Relaxed surfaces of RhAg8 (I4/mmm)

Miller indices refer to the conventional cell with roughly a = 8.7 Å, c = 4.1 Å. A slab's termination, or an adsorbate's site, needn't be the most stable one. Unless it was free, the lattice is the bulk crystal's, which may come from another functional.

A (110) slab (16 Ag and 2 Rh atoms), relaxed in r2SCAN:
18
Lattice="4.1094 0 0 2.0547 6.07 0 0 0 24.4824" pbc="T T F"
Ag 2.055 0 7.234
Ag 4.109 1.99 7.234
Ag 2.055 4.08 7.234
Rh 0 0 9.188
Ag 2.055 1.999 9.2
Ag 4.109 4.071 9.2
Ag 2.055 0 11.194
Ag 4.109 2.001 11.213
Ag 2.055 4.069 11.213
Ag 0 0 13.289
Ag 2.055 2.001 13.27
Ag 4.109 4.069 13.27
Rh 2.055 0 15.295
Ag 4.109 1.999 15.282
Ag 2.055 4.071 15.282
Ag 0 0 17.248
Ag 2.055 1.99 17.248
Ag 4.109 4.08 17.248

A (110) slab with O added as an adsorbate (32 Ag, 1 O and 4 Rh atoms), relaxed in r2SCAN with the first 24 atoms held:
37
Lattice="2.0547 6.07 0 -8.2189 0 0 0 0 24.4824" pbc="T T F"
Ag -6.164 0 5.984
Ag -2.055 0 5.984
Ag -4.109 1.99 5.984
Ag 0 1.99 5.984
Ag -6.164 4.08 5.984
Ag -2.055 4.08 5.984
Rh -4.109 0 7.938
Rh 0 0 7.938
Ag -6.164 1.999 7.95
Ag -2.055 1.999 7.95
Ag -4.109 4.071 7.95
Ag 0 4.071 7.95
Ag -6.164 0 9.944
Ag -2.055 0 9.944
Ag -4.109 2.001 9.963
Ag 0 2.001 9.963
Ag -6.164 4.069 9.963
Ag -2.055 4.069 9.963
Ag -4.109 0 12.039
Ag 0 0 12.039
Ag -6.164 2.001 12.02
Ag -2.055 2.001 12.02
Ag -4.109 4.069 12.02
Ag 0 4.069 12.02
Rh -6.178 0.016 14.018
Rh -2.035 0.011 14.034
Ag -4.094 1.989 14.045
Ag -0.01 2.019 14.031
Ag -2.057 4.089 13.999
Ag -6.164 4.084 14.051
Ag -8.202 0.014 15.993
Ag -4.128 0.039 16.028
Ag -6.165 2.008 15.97
Ag -2.047 1.954 16.014
Ag -4.159 4.074 16.064
Ag 0.053 4.089 16.069
O -2.049 4.011 16.818

A (110) slab with O added as an adsorbate (32 Ag, 1 O and 4 Rh atoms), relaxed in r2SCAN with the first 24 atoms held:
37
Lattice="2.0547 6.07 0 -8.2189 0 0 0 0 24.4824" pbc="T T F"
Ag -6.164 0 5.984
Ag -2.055 0 5.984
Ag -4.109 1.99 5.984
Ag 0 1.99 5.984
Ag -6.164 4.08 5.984
Ag -2.055 4.08 5.984
Rh -4.109 0 7.938
Rh 0 0 7.938
Ag -6.164 1.999 7.95
Ag -2.055 1.999 7.95
Ag -4.109 4.071 7.95
Ag 0 4.071 7.95
Ag -6.164 0 9.944
Ag -2.055 0 9.944
Ag -4.109 2.001 9.963
Ag 0 2.001 9.963
Ag -6.164 4.069 9.963
Ag -2.055 4.069 9.963
Ag -4.109 0 12.039
Ag 0 0 12.039
Ag -6.164 2.001 12.02
Ag -2.055 2.001 12.02
Ag -4.109 4.069 12.02
Ag 0 4.069 12.02
Rh -2.055 0 14.023
Ag -4.11 1.987 14.023
Ag -0.002 1.988 14.024
Ag -6.164 4.083 14.023
Ag -2.053 4.082 14.024
Rh -6.164 0 14.124
Ag -3.934 0.036 16.034
Ag -2.009 2.01 16.007
Ag -6.227 2.209 16.045
Ag -4.047 3.862 16.045
Ag -0.045 4.061 16.007
Ag 1.88 6.034 16.034
O -6.164 0.001 16.233

A (110) slab with OH added as an adsorbate (32 Ag, 1 H, 1 O and 4 Rh atoms), relaxed in r2SCAN with the first 24 atoms held:
38
Lattice="2.0547 6.07 0 -8.2189 0 0 0 0 24.4824" pbc="T T F"
Ag -6.164 0 5.984
Ag -2.055 0 5.984
Ag -4.109 1.99 5.984
Ag 0 1.99 5.984
Ag -6.164 4.08 5.984
Ag -2.055 4.08 5.984
Rh -4.109 0 7.938
Rh 0 0 7.938
Ag -6.164 1.999 7.95
Ag -2.055 1.999 7.95
Ag -4.109 4.071 7.95
Ag 0 4.071 7.95
Ag -6.164 0 9.944
Ag -2.055 0 9.944
Ag -4.109 2.001 9.963
Ag 0 2.001 9.963
Ag -6.164 4.069 9.963
Ag -2.055 4.069 9.963
Ag -4.109 0 12.039
Ag 0 0 12.039
Ag -6.164 2.001 12.02
Ag -2.055 2.001 12.02
Ag -4.109 4.069 12.02
Ag 0 4.069 12.02
Rh -6.163 0.001 14.047
Ag -4.123 2.014 14.041
Ag 0.017 1.997 14.048
Ag -6.164 4.074 14.014
Rh 0.001 6.067 14.032
Ag -2.059 4.067 14.054
Ag -0.033 0.014 16.028
Ag -6.154 1.882 16.049
Ag -2.064 1.988 15.99
Ag -0.021 4.071 16.045
Ag -2.024 6.06 15.994
Ag -4.088 4.11 16.057
O -6.163 3.81 17.278
H -6.166 3.72 18.239

A (110) slab with OH added as an adsorbate (32 Ag, 1 H, 1 O and 4 Rh atoms), relaxed in r2SCAN with the first 24 atoms held:
38
Lattice="2.0547 6.07 0 -8.2189 0 0 0 0 24.4824" pbc="T T F"
Ag -6.164 0 5.984
Ag -2.055 0 5.984
Ag -4.109 1.99 5.984
Ag 0 1.99 5.984
Ag -6.164 4.08 5.984
Ag -2.055 4.08 5.984
Rh -4.109 0 7.938
Rh 0 0 7.938
Ag -6.164 1.999 7.95
Ag -2.055 1.999 7.95
Ag -4.109 4.071 7.95
Ag 0 4.071 7.95
Ag -6.164 0 9.944
Ag -2.055 0 9.944
Ag -4.109 2.001 9.963
Ag 0 2.001 9.963
Ag -6.164 4.069 9.963
Ag -2.055 4.069 9.963
Ag -4.109 0 12.039
Ag 0 0 12.039
Ag -6.164 2.001 12.02
Ag -2.055 2.001 12.02
Ag -4.109 4.069 12.02
Ag 0 4.069 12.02
Rh -2.055 0 13.959
Ag -4.101 1.975 14.039
Ag -6.173 4.095 14.039
Rh -6.164 0 14.084
Ag -0.004 1.994 14.05
Ag -2.05 4.075 14.05
Ag -6.151 2.012 16.005
Ag -2.067 2.045 16.022
Ag 0.012 4.025 16.022
Ag -4.122 4.058 16.005
Ag -8.17 0.005 16.055
Ag -2.102 6.064 16.054
O -2.051 0 17.272
H 0.005 6.065 18.236

A (110) slab with OH added as an adsorbate (32 Ag, 1 H, 1 O and 4 Rh atoms), relaxed in r2SCAN with the first 24 atoms held:
38
Lattice="2.0547 6.07 0 -8.2189 0 0 0 0 24.4824" pbc="T T F"
Ag -6.164 0 5.984
Ag -2.055 0 5.984
Ag -4.109 1.99 5.984
Ag 0 1.99 5.984
Ag -6.164 4.08 5.984
Ag -2.055 4.08 5.984
Rh -4.109 0 7.938
Rh 0 0 7.938
Ag -6.164 1.999 7.95
Ag -2.055 1.999 7.95
Ag -4.109 4.071 7.95
Ag 0 4.071 7.95
Ag -6.164 0 9.944
Ag -2.055 0 9.944
Ag -4.109 2.001 9.963
Ag 0 2.001 9.963
Ag -6.164 4.069 9.963
Ag -2.055 4.069 9.963
Ag -4.109 0 12.039
Ag 0 0 12.039
Ag -6.164 2.001 12.02
Ag -2.055 2.001 12.02
Ag -4.109 4.069 12.02
Ag 0 4.069 12.02
Rh -6.164 0 14.027
Rh -2.055 0 14.024
Ag -4.134 2.02 14.05
Ag 0.033 1.997 14.037
Ag -6.14 4.05 14.05
Ag -2.088 4.073 14.037
Ag -0.091 0.003 15.988
Ag -2.061 2.024 15.975
Ag 0.006 4.046 15.975
Ag -1.964 6.067 15.988
Ag -6.194 1.789 16.114
Ag -4.079 4.281 16.114
O -5.137 3.035 17.538
H -5.137 3.035 18.497

A (110) slab (16 Ag and 2 Rh atoms), relaxed in RPBE:
18
Lattice="4.1954 0 0 2.0977 6.2311 0 0 0 24.7416" pbc="T T F"
Ag 2.098 0 7.244
Ag 4.195 2.032 7.239
Ag 2.098 4.199 7.239
Rh 0 0 9.239
Ag 2.098 2.047 9.253
Ag 4.195 4.184 9.253
Ag 2.098 0 11.289
Ag 4.195 2.049 11.312
Ag 2.098 4.182 11.312
Ag 2.098 2.049 13.43
Ag 4.195 4.182 13.43
Ag 0 0 13.453
Rh 2.098 0 15.502
Ag 4.195 2.047 15.489
Ag 2.098 4.184 15.489
Ag 0 0 17.497
Ag 2.098 2.032 17.502
Ag 4.195 4.199 17.502

A (110) slab with O added as an adsorbate (32 Ag, 1 O and 4 Rh atoms), relaxed in RPBE with the first 18 atoms held:
37
Lattice="2.0977 6.2311 0 -8.3909 0 0 0 0 24.7416" pbc="T T F"
Ag -6.293 0 5.994
Ag -2.098 0 5.994
Ag -4.195 2.032 5.989
Ag 0 2.032 5.989
Ag -6.293 4.199 5.989
Ag -2.098 4.199 5.989
Rh -4.195 0 7.989
Rh 0 0 7.989
Ag -6.293 2.047 8.003
Ag -2.098 2.047 8.003
Ag -4.195 4.184 8.003
Ag 0 4.184 8.003
Ag -6.293 0 10.039
Ag -2.098 0 10.039
Ag -4.195 2.049 10.062
Ag 0 2.049 10.062
Ag -6.293 4.182 10.062
Ag -2.098 4.182 10.062
Ag 0 0.011 12.202
Ag -6.296 2.055 12.181
Ag -2.099 2.064 12.185
Ag -4.183 4.182 12.176
Ag -0.01 4.176 12.191
Ag -2.099 6.23 12.211
Rh -6.273 0.021 14.248
Rh -2.114 0.022 14.228
Ag -4.204 2.069 14.243
Ag -6.294 4.211 14.192
Ag 0.016 2.031 14.264
Ag -2.101 4.2 14.279
Ag -2.094 2.052 16.229
Ag -4.186 0.021 16.251
Ag -0.007 0.02 16.288
Ag -6.291 2.031 16.272
Ag -4.163 4.203 16.333
Ag -0.029 4.204 16.324
O -6.285 4.114 17.156

A (110) slab with O added as an adsorbate (32 Ag, 1 O and 4 Rh atoms), relaxed in RPBE with the first 18 atoms held:
37
Lattice="2.0977 6.2311 0 -8.3909 0 0 0 0 24.7416" pbc="T T F"
Ag -6.293 0 5.994
Ag -2.098 0 5.994
Ag -4.195 2.032 5.989
Ag 0 2.032 5.989
Ag -6.293 4.199 5.989
Ag -2.098 4.199 5.989
Rh -4.195 0 7.989
Rh 0 0 7.989
Ag -6.293 2.047 8.003
Ag -2.098 2.047 8.003
Ag -4.195 4.184 8.003
Ag 0 4.184 8.003
Ag -6.293 0 10.039
Ag -2.098 0 10.039
Ag -4.195 2.049 10.062
Ag 0 2.049 10.062
Ag -6.293 4.182 10.062
Ag -2.098 4.182 10.062
Ag -8.38 0.007 12.207
Ag -6.292 2.046 12.197
Ag -2.101 2.058 12.173
Ag -4.196 4.185 12.197
Ag 0.005 4.174 12.173
Ag -2.108 6.224 12.207
Rh -2.097 0 14.162
Rh -6.293 0 14.306
Ag -4.189 2.031 14.26
Ag -0.001 2.051 14.271
Ag -6.298 4.201 14.26
Ag -2.095 4.18 14.271
Ag -8.359 0.003 16.308
Ag -6.286 2.047 16.274
Ag -2.102 2.104 16.307
Ag 0.005 4.128 16.308
Ag -4.202 4.184 16.274
Ag -2.129 6.228 16.308
O -2.097 0 17.179

A (110) slab with O2H added as an adsorbate (32 Ag, 1 H, 2 O and 4 Rh atoms), relaxed in RPBE with the first 18 atoms held:
39
Lattice="2.0977 6.2311 0 -8.3909 0 0 0 0 24.7416" pbc="T T F"
Ag -6.293 0 5.994
Ag -2.098 0 5.994
Ag -4.195 2.032 5.989
Ag 0 2.032 5.989
Ag -6.293 4.199 5.989
Ag -2.098 4.199 5.989
Rh -4.195 0 7.989
Rh 0 0 7.989
Ag -6.293 2.047 8.003
Ag -2.098 2.047 8.003
Ag -4.195 4.184 8.003
Ag 0 4.184 8.003
Ag -6.293 0 10.039
Ag -2.098 0 10.039
Ag -4.195 2.049 10.062
Ag 0 2.049 10.062
Ag -6.293 4.182 10.062
Ag -2.098 4.182 10.062
Ag -4.194 0.007 12.206
Ag -2.097 2.048 12.178
Ag -6.296 2.052 12.188
Ag -4.202 4.183 12.184
Ag 0.01 4.18 12.177
Ag 2.096 6.23 12.215
Ag -4.177 2.061 14.249
Ag -2.095 4.189 14.221
Rh -4.197 6.229 14.241
Rh -2.094 0.002 14.255
Ag -0.013 2.062 14.251
Ag -6.3 4.181 14.271
Ag -4.225 0.026 16.238
Ag -6.305 2.04 16.237
Ag -6.264 6.219 16.244
Ag -2.084 1.94 16.293
Ag -4.189 4.202 16.304
Ag -0.008 4.237 16.315
O -2.112 3.809 17.681
O -2.147 3.409 19.119
H -2.058 4.285 19.539

A (110) slab with O2H added as an adsorbate (32 Ag, 1 H, 2 O and 4 Rh atoms), relaxed in RPBE with the first 18 atoms held:
39
Lattice="2.0977 6.2311 0 -8.3909 0 0 0 0 24.7416" pbc="T T F"
Ag -6.293 0 5.994
Ag -2.098 0 5.994
Ag -4.195 2.032 5.989
Ag 0 2.032 5.989
Ag -6.293 4.199 5.989
Ag -2.098 4.199 5.989
Rh -4.195 0 7.989
Rh 0 0 7.989
Ag -6.293 2.047 8.003
Ag -2.098 2.047 8.003
Ag -4.195 4.184 8.003
Ag 0 4.184 8.003
Ag -6.293 0 10.039
Ag -2.098 0 10.039
Ag -4.195 2.049 10.062
Ag 0 2.049 10.062
Ag -6.293 4.182 10.062
Ag -2.098 4.182 10.062
Ag -8.389 0 12.212
Ag -2.095 2.049 12.189
Ag -6.295 2.054 12.171
Ag -4.195 4.179 12.173
Ag 0.001 4.182 12.192
Ag -2.1 6.23 12.208
Rh -2.098 0.001 14.24
Ag -4.215 2.054 14.244
Ag -2.134 4.181 14.244
Ag 0.041 2.049 14.253
Ag -6.274 4.17 14.254
Rh -4.198 6.229 14.252
Ag -0.06 0.018 16.24
Ag -2.104 2.057 16.231
Ag 0.001 4.18 16.228
Ag -2.042 6.212 16.237
Ag -6.289 1.915 16.35
Ag -4.203 4.316 16.337
O -4.961 2.891 17.944
O -5.733 3.632 18.976
H -5.253 3.34 19.774
